Relaxed point defects in CoNi3Si4 (P21/m)

Each is one defect in a periodic cell, named by the atoms that it adds and removes. Nearby atoms may have rearranged, and its site needn't be the most stable one. Unless it was free, the lattice is the bulk crystal's, which may come from another functional.

One interstitial Br atom (BrCo12Ni36Si48), relaxed in r2SCAN with the lattice free:
97
Lattice="5.0731 0.0191 11.3903 15.2939 0.0289 11.3818 5.0418 10.0228 22.7999" pbc="T T T"
Ni 5.071 0.921 7.483
Si 8.639 0.896 9.137
Co 4.986 2.466 9.688
Si 10.988 0.899 10.958
Si 5.932 0.912 11.053
Si 4.138 2.514 11.879
Si 9.255 2.541 11.859
Ni 7.629 0.858 12.503
Ni 12.712 0.93 12.512
Co 10.158 0.913 13.148
Co 15.267 0.879 13.19
Co 5.034 4.15 13.166
Si 6.59 2.503 13.767
Si 11.719 2.545 13.792
Si 8.483 0.887 14.643
Si 8.514 4.104 14.635
Si 13.601 0.892 14.662
Ni 4.956 5.706 15.293
Ni 10.088 2.532 15.356
Ni 7.543 2.485 16
Ni 12.629 2.526 16.006
Si 5.973 4.022 16.607
Si 11.055 0.913 16.659
Si 16.129 0.874 16.657
Si 11.008 4.188 16.656
Si 14.304 2.561 17.545
Si 9.192 2.544 17.556
Ni 6.027 6.018 17.579
Ni 17.788 0.9 18.22
Ni 12.722 0.967 18.214
Ni 7.616 4.133 18.224
Ni 12.654 4.14 18.219
Ni 15.26 0.914 18.869
Ni 10.132 4.208 18.868
Si 11.715 2.536 19.58
Si 16.85 2.555 19.571
Si 6.69 5.696 19.687
Si 18.69 0.881 20.436
Si 13.587 4.216 20.447
Si 8.582 4.191 20.527
Co 15.184 2.617 21.065
Co 10.074 5.913 21.105
Ni 17.732 2.544 21.737
Ni 12.619 2.557 21.736
Ni 12.563 5.755 21.802
Ni 7.546 5.904 21.781
Si 10.942 4.179 22.362
Si 16.125 4.172 22.44
Si 9.255 5.886 23.314
Si 14.321 5.861 23.308
Ni 12.678 4.143 23.889
Ni 17.811 4.222 23.914
Ni 7.591 7.543 23.928
Ni 12.703 7.548 23.907
Co 15.252 4.182 24.584
Co 10.164 7.537 24.654
Si 11.677 5.816 25.086
Si 16.745 5.885 25.129
Si 6.546 9.209 25.16
Si 18.653 4.191 26.069
Si 8.468 7.53 26.108
Si 13.59 7.552 26.102
Ni 20.245 2.523 26.72
Ni 10.043 9.325 26.68
Ni 15.162 5.873 26.77
Ni 12.706 5.738 27.262
Ni 17.65 5.886 27.344
Si 11.263 7.537 27.274
Ni 12.637 9.312 27.406
Si 16.072 7.553 28.047
Si 9.093 9.459 28.789
Si 19.176 5.773 28.907
Si 14.208 5.903 28.98
Si 14.271 9.261 28.993
Ni 17.699 7.538 29.579
Si 10.446 7.938 29.715
Ni 12.698 7.707 29.775
Ni 20.314 4.181 30.278
Ni 15.222 7.552 30.269
Si 16.76 5.842 30.947
Si 16.756 9.263 30.951
Si 11.801 9.451 31.077
Br 19.251 7.539 31.578
Si 13.603 7.572 31.9
Co 15.151 9.188 32.5
Co 20.289 5.721 32.562
Co 10.079 9.416 32.565
Ni 12.624 9.216 33.19
Ni 17.63 9.346 33.199
Si 16.109 7.558 33.783
Si 21.154 7.575 33.799
Si 14.34 9.216 34.71
Si 19.386 9.256 34.68
Co 20.304 7.584 35.975
Si 16.755 9.281 36.492
Ni 20.228 9.243 38.166
Ni 22.74 9.238 38.731
